Relaxed structures from a DFT study of an O vacancy near the interface of amorphous HfO2 on amorphous InGa3Zn2O8

They can include metastable forms and reference structures, such as a clean host or a free molecule. Learned potentials proposed many of the starting structures, and made any amorphous part.

A periodic cell (Ga30Hf40In10O159Zn20, charge +2), relaxed in r2SCAN:
259
Lattice="11 0 0 0 11 0 0 0 25.96" pbc="T T T"
O 6.294 8.368 0.006
Ga 0.86 4.821 0.222
O 0.622 1.328 0.389
Ga 1.821 9.355 0.569
O 4.524 5.729 0.748
O 4.303 10.993 0.68
O 0.499 8.093 0.854
O 3.463 8.458 0.919
Zn 4.783 1.895 0.992
O 10.286 5.833 0.971
In 9.715 2.447 1.088
O 7.7 9.956 1.322
Zn 7.287 0.846 1.728
O 1.845 5.526 1.686
O 7.193 5.869 1.721
Zn 7.087 7.976 1.784
In 9.801 9.815 1.814
O 1.075 10.386 1.957
Ga 1.421 1.319 2.115
Zn 5.71 4.59 2.074
Ga 4.52 9.789 2.112
O 3.174 2.051 2.184
O 6.22 2.645 2.169
Ga 0.53 6.797 2.28
O 9.032 7.791 2.349
O 0.609 3.071 2.36
O 9.343 0.866 2.461
Ga 8.907 5.64 2.547
In 3.49 6.786 2.452
O 8.928 3.747 2.578
Zn 2.647 3.865 2.697
O 5.255 8.097 2.87
O 5.801 0.08 3.016
O 1.744 7.871 3.17
O 4.248 4.93 3.396
O 3.376 10.194 3.511
Zn 7.546 2.932 3.631
O 10.608 5.839 3.579
Zn 4.093 1.051 3.695
Ga 1.536 9.685 3.729
Ga 0.167 4.101 3.856
O 10.323 9.676 3.989
O 1.189 0.822 4.056
O 8.196 6.082 4.326
In 10.101 0.842 4.472
In 9.066 7.993 4.489
Ga 6.775 10.7 4.511
O 1.901 4.267 4.592
Ga 5.48 7.902 4.718
O 7.113 8.932 4.739
O 8.051 1.034 4.946
O 3.525 6.947 4.903
O 10.258 3.029 5.043
O 6.693 3.6 5.181
Ga 3.461 5.091 5.155
O 3.759 2.036 5.262
Ga 7.271 5.25 5.633
O 1.633 9.359 5.592
O 5.935 6.489 5.778
In 1.918 1.426 5.946
O 5.93 0.327 6.034
Ga 2.801 8.1 6.112
Zn 5.105 2.996 6.183
O 4.602 8.786 6.366
O 10.844 0.395 6.532
O 9.735 7.993 6.463
Zn 0.018 9.398 6.642
Ga 7.5 1.284 6.757
Ga 10.426 3.538 6.792
O 4.041 4.584 6.855
Ga 4.719 10.499 7.085
O 3.013 0.134 7.341
O 1.031 2.754 7.301
O 10.575 5.276 7.348
O 7.979 5.299 7.378
Zn 5.693 7.362 7.425
O 6.346 2.449 7.629
O 9.088 2.429 7.55
Ga 9.163 6.731 7.647
O 2.095 7.52 7.719
O 8.307 10.913 7.848
Ga 9.987 0.786 8.133
Zn 1.115 5.885 8.136
O 7.418 7.817 8.29
O 0.41 9.867 8.66
O 5.671 10.579 8.693
In 7.724 3.664 8.826
Ga 4.228 4.718 8.76
Ga 7.353 9.6 8.835
Ga 2.2 10.425 8.828
O 4.592 6.779 8.906
Zn 1.825 2.689 8.958
Zn 5.428 1.636 9.141
O 3.803 2.901 9.145
O 10.163 7.154 9.272
Ga 2.909 7.501 9.444
O 5.988 4.672 9.559
O 2.457 5.538 9.556
O 3.464 9.316 9.6
O 2.014 0.842 9.937
O 10.142 1.155 9.963
Ga 10.855 8.775 10.045
O 7.354 1.92 10.093
In 6.334 6.662 10.155
O 9.158 4.211 10.27
O 8.802 9.777 10.309
O 6.399 8.933 10.497
Ga 9.655 5.935 10.627
O 1.437 7.883 10.649
O 1.28 3.243 10.719
Ga 4.861 10.055 10.681
Ga 8.546 0.669 10.753
O 4.951 0.959 10.968
Zn 0.66 0.463 11.23
In 3.22 2.12 11.243
O 8.194 6.883 11.163
Ga 1.955 4.943 11.375
Ga 7.946 8.675 11.577
O 3.623 4.125 11.672
O 0.076 5.424 11.653
Zn 6.405 2.19 11.794
In 10.383 3.248 11.793
O 0.051 9.608 11.845
O 5.336 6.643 11.983
O 7.666 0.679 12.409
O 4.56 9.528 12.402
Ga 4.962 4.973 12.524
Ga 1.135 8.008 12.532
O 10.684 1.336 12.703
O 2.474 0.83 12.754
O 2.143 6.315 12.835
O 6.19 3.663 12.925
Zn 5.685 8.17 13.215
O 1.261 3.655 13.292
O 7.608 8.694 13.319
O 10.552 7.386 13.406
Zn 10.304 10.457 13.462
Zn 3.314 10.214 13.599
O 9.676 4.12 13.661
Hf 0.239 5.448 13.852
Hf 1.387 1.877 14.111
O 2.096 8.572 14.063
Hf 7.262 0.558 14.389
O 4.421 5.174 14.351
Zn 8.968 7.71 14.481
Hf 3.208 6.834 14.71
O 5.58 1.836 14.795
O 8.928 10.507 14.839
O 4.941 7.861 14.952
O 0.552 10.873 15.01
Hf 5.77 3.864 15.064
O 8.335 1.997 15.339
O 1.69 5.568 15.342
O 5.992 10.42 15.406
O 2.826 2.26 15.494
O 7.364 4.896 15.507
O 3.237 10.469 15.5
O 0.074 2.325 15.606
O 10.135 5.783 15.583
Hf 9.207 3.95 15.75
Hf 9.899 0.786 16.143
O 7.972 7.811 16.084
Hf 4.471 0.858 16.212
Hf 1.51 9.416 16.172
Hf 6.149 8.682 16.515
O 2.674 7.624 16.582
O 10.966 8.007 16.641
O 5.403 3.834 17.022
O 10.981 4.051 17.13
Hf 0.697 6.12 17.071
Hf 1.778 2.954 17.167
O 5.45 7.029 17.535
O 10.23 10.295 17.482
O 5.905 1.096 17.628
O 8.46 4.178 17.644
Hf 9.152 8.409 17.731
Hf 6.862 5.49 17.795
O 9.444 1.729 17.898
O 3.464 1.835 17.903
O 7.516 9.614 17.889
O 2.18 10.045 17.871
O 2.206 4.772 18.013
O 4.945 9.58 17.987
O 0.989 1.673 18.467
Hf 3.638 7.998 18.455
O 8.227 6.771 18.633
Hf 5.26 2.755 18.825
Hf 10.02 3.565 18.913
O 10.737 5.721 18.902
O 1.63 7.46 18.98
Hf 6.396 10.858 19.237
Hf 10.057 0.32 19.263
Hf 2.65 0.432 19.347
O 6.09 4.669 19.412
O 10.118 8.396 19.532
O 3.813 6.391 19.685
O 6.901 2.014 19.804
Hf 1.751 5.562 19.933
O 4.601 0.866 19.991
O 3.211 9.363 20.099
O 8.342 10.732 20.116
O 8.819 4.467 20.24
O 0.772 10.722 20.174
O 0.712 3.826 20.284
O 4.18 3.391 20.445
Hf 9.442 6.446 20.438
O 9.862 1.999 20.453
Hf 0.955 8.71 20.539
O 6.118 9.703 20.959
O 2.329 1.578 21.115
Hf 4.711 5.276 21.205
Hf 7.568 3.213 21.289
O 0.388 6.738 21.27
O 8.032 7.642 21.295
Hf 0.526 2.252 21.557
O 2.626 5.531 21.755
Hf 8.09 9.579 21.821
Hf 4.345 9.005 21.884
O 10.262 9.427 21.93
Hf 4.179 1.973 22.02
O 6.614 4.865 21.98
O 5.268 7.139 22.025
O 2.268 8.383 22.164
O 9.123 5.675 22.443
O 6.194 2.108 22.506
O 4.186 10.93 22.524
O 8.677 2.797 22.933
O 4.223 3.947 22.914
Hf 7.228 6.637 22.941
O 0.457 3.461 23.129
Hf 1.616 6.71 23.098
O 0.42 0.906 23.243
O 7.203 8.659 23.498
O 8.663 10.728 23.486
Hf 10.652 10.118 23.743
Hf 9.634 4.37 23.88
O 3.158 1.698 24.02
O 0.325 8.173 23.978
O 4.276 8.904 24.023
Hf 7.093 2.177 24.407
O 3.104 6.335 24.412
O 0.306 5.764 24.532
O 5.798 5.936 24.475
Hf 3.921 10.844 24.569
O 6.065 0.285 24.678
Hf 1.258 2.167 24.673
O 8.497 6.52 24.716
Hf 4.135 4.46 24.798
O 1.926 10.282 24.967
O 8.02 3.903 25.072
Hf 7.491 9.936 25.152
O 5.42 2.982 25.407
Hf 10.187 7.335 25.41
Hf 4.642 7.437 25.358
O 10.662 3.485 25.528
O 2.324 3.802 25.494
O 9.591 9.393 25.505
Zn 7.21 5.469 25.822
O 8.192 1.269 25.895

A periodic cell (Ga30Hf40In10O159Zn20), relaxed in r2SCAN:
259
Lattice="11 0 0 0 11 0 0 0 25.96" pbc="T T T"
Ga 0.847 4.805 0.235
O 0.619 1.317 0.369
Ga 1.819 9.329 0.559
O 4.515 5.714 0.726
O 4.285 10.986 0.658
O 0.564 8.005 0.786
O 3.47 8.449 0.905
Zn 4.771 1.887 0.997
O 10.267 5.804 0.962
In 9.693 2.45 1.082
O 7.673 9.958 1.316
Zn 7.271 0.852 1.728
O 1.841 5.51 1.685
O 7.179 5.872 1.71
Zn 7.082 7.974 1.793
In 9.778 9.832 1.814
O 1.036 10.357 1.918
Ga 1.399 1.312 2.107
O 6.22 2.632 2.142
Zn 5.722 4.58 2.114
Ga 4.511 9.786 2.103
O 3.155 2.044 2.162
O 0.583 3.072 2.333
Ga 0.517 6.781 2.27
O 9.05 7.795 2.305
O 9.323 0.872 2.446
Ga 8.89 5.621 2.544
In 3.475 6.785 2.465
O 8.885 3.735 2.556
Zn 2.655 3.854 2.7
O 5.246 8.096 2.854
O 5.769 0.076 3.001
O 1.717 7.872 3.146
O 4.245 4.937 3.385
O 3.338 10.189 3.47
Zn 7.55 2.88 3.648
O 10.59 5.825 3.564
Zn 4.056 1.034 3.699
Ga 1.497 9.682 3.719
Ga 0.171 4.094 3.854
O 1.175 0.816 4.017
O 10.317 9.68 3.959
O 8.166 6.098 4.288
In 10.087 0.843 4.475
In 9.068 7.993 4.474
Ga 6.758 10.713 4.499
O 1.903 4.278 4.557
Ga 5.474 7.924 4.713
O 7.115 8.943 4.688
O 8.021 1.073 4.906
O 3.495 6.952 4.885
O 10.244 3.028 5.024
O 6.621 3.63 5.113
O 3.726 2.037 5.245
Ga 3.456 5.098 5.16
Ga 7.243 5.252 5.6
O 1.618 9.358 5.575
O 5.918 6.505 5.76
O 5.925 0.326 6.024
In 1.899 1.388 5.957
Ga 2.79 8.105 6.117
Zn 5.08 2.987 6.176
O 4.598 8.791 6.341
O 9.726 7.999 6.442
O 10.843 0.394 6.502
Zn 0.02 9.39 6.669
Ga 7.503 1.286 6.756
Ga 10.418 3.541 6.783
O 4.035 4.586 6.847
Ga 4.721 10.496 7.093
O 3.012 0.126 7.344
O 1.021 2.752 7.293
O 7.955 5.29 7.333
O 10.568 5.292 7.283
Zn 5.693 7.361 7.425
O 9.082 2.429 7.538
O 6.337 2.457 7.603
Ga 9.15 6.718 7.62
O 2.081 7.55 7.729
O 8.321 10.913 7.821
Ga 10.003 0.79 8.132
Zn 1.047 5.939 8.181
O 7.425 7.809 8.286
O 0.397 9.9 8.662
O 5.679 10.584 8.691
In 7.706 3.686 8.809
Ga 4.21 4.728 8.761
Ga 7.365 9.602 8.824
Ga 2.201 10.43 8.843
O 4.585 6.781 8.903
Zn 1.8 2.705 8.962
Zn 5.422 1.644 9.13
O 3.788 2.904 9.14
O 10.195 7.122 9.233
Ga 2.907 7.51 9.454
O 5.967 4.671 9.576
O 2.433 5.55 9.566
O 3.471 9.324 9.615
O 2.01 0.849 9.958
O 10.127 1.2 9.98
Ga 10.832 8.781 10.043
O 7.327 1.944 10.08
In 6.345 6.665 10.153
O 9.144 4.23 10.258
O 8.821 9.786 10.295
O 6.408 8.934 10.501
Ga 9.656 5.95 10.613
Ga 8.513 0.683 10.734
O 1.273 3.25 10.74
O 1.428 7.899 10.658
Ga 4.872 10.061 10.684
O 4.96 0.964 10.974
Zn 0.617 0.472 11.205
In 3.229 2.128 11.23
O 8.207 6.899 11.193
Ga 1.944 4.954 11.38
Ga 7.965 8.696 11.573
O 3.617 4.14 11.678
O 0.059 5.431 11.677
Zn 6.396 2.206 11.794
In 10.344 3.24 11.763
O 0.077 9.636 11.883
O 5.346 6.654 11.994
O 7.674 0.73 12.431
O 4.556 9.534 12.408
Ga 4.965 4.983 12.51
Ga 1.134 8.042 12.54
O 2.553 0.881 12.813
O 10.751 1.364 12.752
O 6.195 3.682 12.942
O 2.138 6.343 12.851
Zn 5.683 8.183 13.207
O 1.298 3.708 13.319
O 7.583 8.777 13.317
O 10.566 7.416 13.458
Zn 10.336 10.489 13.474
Zn 3.325 10.237 13.605
O 9.693 4.109 13.694
Hf 0.231 5.467 13.858
Hf 1.408 1.93 14.087
O 2.111 8.585 14.091
Hf 7.289 0.543 14.396
O 4.417 5.176 14.354
Zn 8.962 7.841 14.445
Hf 3.212 6.831 14.704
O 5.619 1.839 14.804
O 8.955 10.493 14.862
O 4.952 7.858 14.958
Hf 5.767 3.868 15.053
O 0.57 10.858 15.055
O 8.379 1.983 15.345
O 1.694 5.58 15.351
O 6.005 10.422 15.429
O 2.863 2.277 15.51
O 7.361 4.891 15.53
O 3.269 10.467 15.524
O 0.138 2.308 15.649
O 10.148 5.776 15.618
Hf 9.211 3.954 15.749
O 7.981 7.832 16.07
Hf 9.932 0.78 16.156
Hf 4.479 0.879 16.203
Hf 1.54 9.402 16.158
Hf 6.15 8.674 16.513
O 2.696 7.608 16.596
O 10.985 8.011 16.662
O 5.406 3.814 17.027
O 10.98 4.039 17.148
Hf 0.7 6.113 17.07
Hf 1.776 2.934 17.166
O 5.459 7.01 17.536
O 10.2 10.287 17.509
O 5.899 1.08 17.642
O 8.457 4.158 17.656
Hf 9.155 8.399 17.727
Hf 6.859 5.467 17.795
O 9.455 1.72 17.915
O 3.463 1.824 17.916
O 7.513 9.593 17.91
O 2.19 10.023 17.881
O 2.205 4.757 18.017
O 4.96 9.549 18.023
O 0.994 1.648 18.479
Hf 3.644 7.981 18.457
O 8.23 6.755 18.623
Hf 5.257 2.74 18.829
Hf 10.015 3.553 18.914
O 10.739 5.712 18.91
O 1.633 7.447 18.991
Hf 6.389 10.835 19.242
Hf 10.052 0.308 19.277
Hf 2.645 0.417 19.345
O 6.086 4.653 19.42
O 10.116 8.382 19.538
O 3.813 6.371 19.688
O 6.899 2.001 19.807
Hf 1.749 5.547 19.929
O 4.597 0.852 20.001
O 3.207 9.344 20.112
O 8.335 10.724 20.128
O 8.812 4.457 20.24
O 0.772 10.707 20.181
O 0.709 3.813 20.284
O 4.172 3.378 20.448
Hf 9.442 6.436 20.431
O 9.851 1.991 20.469
Hf 0.956 8.695 20.541
O 6.117 9.692 20.977
O 2.322 1.568 21.118
Hf 4.705 5.259 21.211
Hf 7.567 3.201 21.288
O 0.385 6.726 21.272
O 8.026 7.63 21.287
Hf 0.521 2.246 21.559
O 2.619 5.517 21.755
Hf 8.095 9.564 21.826
Hf 4.339 8.99 21.887
O 10.26 9.425 21.928
Hf 4.17 1.959 22.021
O 6.61 4.849 21.983
O 5.268 7.126 22.02
O 2.259 8.37 22.176
O 9.121 5.662 22.429
O 6.187 2.092 22.497
O 4.17 10.916 22.519
O 8.661 2.797 22.943
O 4.217 3.936 22.916
Hf 7.23 6.622 22.936
O 0.441 3.46 23.123
Hf 1.604 6.691 23.102
O 0.412 0.897 23.239
O 7.229 8.636 23.506
O 8.668 10.715 23.489
Hf 10.656 10.104 23.748
Hf 9.612 4.376 23.896
O 3.143 1.682 24.013
O 0.287 8.147 23.955
O 4.281 8.89 24.019
Hf 7.079 2.16 24.403
O 3.105 6.332 24.399
O 0.299 5.748 24.533
O 5.8 5.923 24.463
Hf 3.901 10.827 24.564
O 6.051 0.265 24.655
Hf 1.245 2.167 24.666
O 8.504 6.449 24.701
Hf 4.128 4.454 24.807
O 1.907 10.244 24.942
O 8.013 3.869 25.1
Hf 7.487 9.939 25.157
O 5.405 2.963 25.388
Hf 10.174 7.321 25.415
Hf 4.645 7.424 25.364
O 10.652 3.47 25.518
O 2.313 3.797 25.483
O 9.595 9.378 25.514
Zn 7.189 5.442 25.825
O 8.182 1.229 25.866
O 6.305 8.35 25.952

A periodic cell (Ga30Hf40In10O159Zn20, charge +2), relaxed in r2SCAN:
259
Lattice="11 0 0 0 11 0 0 0 25.96" pbc="T T T"
O 6.263 8.383 0.001
Ga 0.861 4.834 0.2
O 0.594 1.312 0.395
Ga 1.801 9.322 0.523
O 4.318 -0.001 0.658
O 4.497 5.729 0.736
O 0.591 7.965 0.771
Zn 4.74 1.913 0.95
O 3.453 8.455 0.892
O 10.239 5.799 0.967
In 9.694 2.424 1.069
O 7.662 9.936 1.332
Zn 7.239 0.838 1.711
O 1.804 5.487 1.706
O 7.187 5.863 1.668
Zn 7.095 7.939 1.744
In 9.768 9.831 1.813
O 1.002 10.322 1.923
Zn 5.677 4.6 2.045
Ga 4.565 9.755 2.037
Ga 1.381 1.303 2.114
O 3.133 2.042 2.153
O 6.143 2.644 2.167
Ga 0.471 6.766 2.275
O 9.099 7.818 2.273
O 0.549 3.021 2.426
In 3.444 6.776 2.41
O 9.313 0.839 2.462
Ga 8.898 5.533 2.459
O 8.851 3.665 2.559
Zn 2.615 3.848 2.707
O 5.237 8.068 2.823
O 5.812 0.074 3.015
O 1.684 7.843 3.168
O 4.224 4.939 3.387
O 3.404 10.17 3.409
Zn 4.088 1.028 3.618
Zn 7.472 2.87 3.62
O 10.55 5.783 3.572
Ga 1.614 9.671 3.649
Ga 0.161 4.075 3.924
O 1.174 0.744 4.024
O 10.244 9.646 4.102
O 8.099 6.054 4.162
In 10.084 0.865 4.44
In 8.98 7.918 4.406
Ga 6.783 10.663 4.501
O 1.896 4.281 4.592
Ga 5.409 7.909 4.676
O 7.078 8.882 4.679
O 3.473 6.98 4.876
O 8.045 1.01 4.982
O 10.22 2.977 5.084
O 6.604 3.574 5.149
Ga 3.442 5.131 5.144
O 3.697 1.88 5.24
Ga 7.172 5.25 5.453
O 1.744 9.438 5.532
O 5.862 6.475 5.705
In 1.912 1.196 5.987
O 5.988 0.175 6.075
Zn 4.989 2.926 6.086
Ga 2.806 8.11 6.143
Zn 10.939 9.3 6.107
O 9.712 7.891 6.377
O 4.606 8.751 6.365
O 10.839 0.276 6.467
Ga 7.518 1.135 6.81
O 4.041 4.564 6.817
Ga 10.429 3.401 6.854
O 7.923 5.333 7.18
Ga 4.787 10.411 7.179
O 1.024 2.591 7.312
O 10.55 5.168 7.28
O 3.083 0.062 7.432
Zn 5.731 7.329 7.384
O 6.203 2.287 7.502
Ga 9.171 6.666 7.613
O 8.936 2.521 7.704
O 2.073 7.513 7.711
O 8.392 10.798 7.875
Ga 10.226 0.084 8.183
Zn 0.984 5.947 8.173
O 7.447 7.724 8.265
In 7.239 3.849 8.413
Ga 4.062 4.707 8.732
O 0.493 9.745 8.668
O 5.787 10.488 8.748
O 4.574 6.835 8.853
Ga 7.502 9.489 8.931
Ga 2.273 10.376 8.931
Zn 1.746 2.573 9.014
Zn 5.377 1.614 9.141
O 3.746 2.87 9.113
O 10.291 6.874 9.202
Ga 2.917 7.507 9.427
O 5.811 4.746 9.523
O 2.431 5.531 9.52
Ga 9.007 2.208 9.636
O 3.539 9.285 9.68
O 10.321 1.025 9.756
O 2.023 0.78 10.028
O 7.238 2.27 9.965
Ga 10.847 8.627 10.045
O 9.085 9.272 10.133
In 6.275 6.71 10.157
O 9.404 3.878 10.333
Ga 9.713 5.7 10.589
O 1.449 7.834 10.642
O 6.583 8.898 10.559
Ga 5.018 10.051 10.71
O 1.341 3.209 10.79
O 4.997 0.952 10.925
O 8.217 6.611 11.051
Zn 0.622 0.374 11.271
In 3.271 2.114 11.269
Ga 1.998 4.959 11.357
Ga 8.191 8.459 11.543
O 3.659 4.146 11.634
O 0.12 5.366 11.698
Zn 6.55 2.148 11.824
O 0.094 9.567 11.903
O 5.366 6.642 12.005
In 10.577 3.178 12.096
O 4.703 9.474 12.404
Ga 4.994 4.965 12.524
O 7.476 0.711 12.607
Ga 1.171 8.037 12.55
O 2.678 0.838 12.813
O 10.828 1.255 12.809
O 2.171 6.303 12.838
O 6.176 3.649 12.979
Zn 5.862 8.159 13.234
O 7.819 8.451 13.275
O 10.635 7.365 13.421
O 1.288 3.56 13.463
Zn 10.185 10.416 13.463
Zn 3.484 10.186 13.594
O 9.712 4.164 13.754
Hf 0.313 5.466 13.899
O 2.187 8.588 14.044
Hf 1.576 1.732 14.235
O 4.38 5.2 14.33
Hf 7.266 0.682 14.491
Zn 9.053 7.574 14.589
Hf 3.252 6.885 14.709
O 5.006 7.873 14.943
O 8.894 10.55 14.915
O 5.617 1.916 14.956
O 0.502 10.781 14.986
Hf 5.689 3.918 15.112
O 8.486 2.119 15.378
O 1.71 5.656 15.381
O 5.927 10.452 15.405
O 3.152 10.622 15.439
O 7.289 4.995 15.54
O 2.999 2.388 15.552
O 10.102 5.911 15.58
O 0.398 2.128 15.844
Hf 9.099 4.088 15.773
O 7.961 7.857 16.136
Hf 9.94 0.81 16.175
Hf 1.534 9.44 16.151
Hf 4.478 0.874 16.277
Hf 6.147 8.751 16.52
O 2.728 7.703 16.582
O 10.968 8.076 16.675
O 5.385 3.942 17.089
O 10.941 4.101 17.052
Hf 0.673 6.172 17.088
Hf 1.797 2.98 17.201
O 5.433 7.12 17.587
O 10.156 10.35 17.558
O 5.937 1.167 17.672
O 8.422 4.245 17.686
Hf 6.825 5.567 17.842
Hf 9.131 8.473 17.76
O 9.473 1.788 17.935
O 4.888 9.69 17.947
O 7.473 9.652 17.937
O 2.134 10.149 17.854
O 3.464 1.855 17.951
O 2.163 4.827 18.028
Hf 3.639 8.054 18.46
O 1.002 1.802 18.622
O 8.211 6.826 18.674
Hf 5.263 2.812 18.85
Hf 10.031 3.617 18.9
O 10.723 5.752 18.896
O 1.623 7.506 18.972
Hf 10.038 0.395 19.313
Hf 6.387 10.914 19.265
Hf 2.632 0.482 19.375
O 6.063 4.742 19.463
O 10.111 8.413 19.557
O 3.803 6.447 19.709
O 6.899 2.068 19.836
Hf 1.753 5.614 19.941
O 4.602 0.908 20.031
O 3.197 9.406 20.099
O 8.811 4.505 20.231
O 0.757 10.761 20.198
O 8.325 10.783 20.153
O 0.685 3.909 20.335
O 4.151 3.426 20.447
Hf 9.439 6.472 20.441
O 9.821 2.074 20.504
Hf 0.94 8.749 20.536
O 6.109 9.714 20.967
O 2.327 1.605 21.164
Hf 4.716 5.302 21.207
Hf 7.614 3.236 21.307
O 0.387 6.772 21.271
O 8.035 7.662 21.318
Hf 0.528 2.311 21.557
O 2.626 5.562 21.766
Hf 8.079 9.599 21.835
Hf 4.333 9.018 21.876
O 10.242 9.469 21.933
Hf 4.189 1.992 22.012
O 6.62 4.874 22.003
O 5.274 7.159 22.038
O 2.254 8.411 22.168
O 9.128 5.669 22.444
O 6.206 2.125 22.515
O 4.182 10.943 22.523
O 4.22 3.958 22.906
Hf 7.233 6.643 22.938
O 8.681 2.804 22.976
Hf 1.6 6.732 23.09
O 0.405 0.93 23.245
O 0.461 3.482 23.156
O 7.218 8.666 23.522
O 8.654 10.749 23.51
Hf 10.641 10.144 23.744
Hf 9.629 4.387 23.907
O 3.16 1.71 24.04
O 0.275 8.182 23.956
O 4.259 8.91 24.012
Hf 7.095 2.172 24.401
O 3.084 6.338 24.411
O 0.297 5.778 24.541
O 5.782 5.935 24.467
Hf 3.914 10.852 24.553
O 6.057 0.288 24.663
Hf 1.251 2.164 24.676
O 8.491 6.48 24.71
Hf 4.116 4.46 24.784
O 1.908 10.292 24.951
O 8.045 3.863 25.132
Hf 7.479 9.949 25.161
Hf 4.627 7.436 25.329
O 5.421 3 25.395
Hf 10.166 7.349 25.407
O 10.673 3.48 25.542
O 2.32 3.801 25.5
O 9.598 9.403 25.535
Zn 7.176 5.431 25.784
O 8.17 1.231 25.908
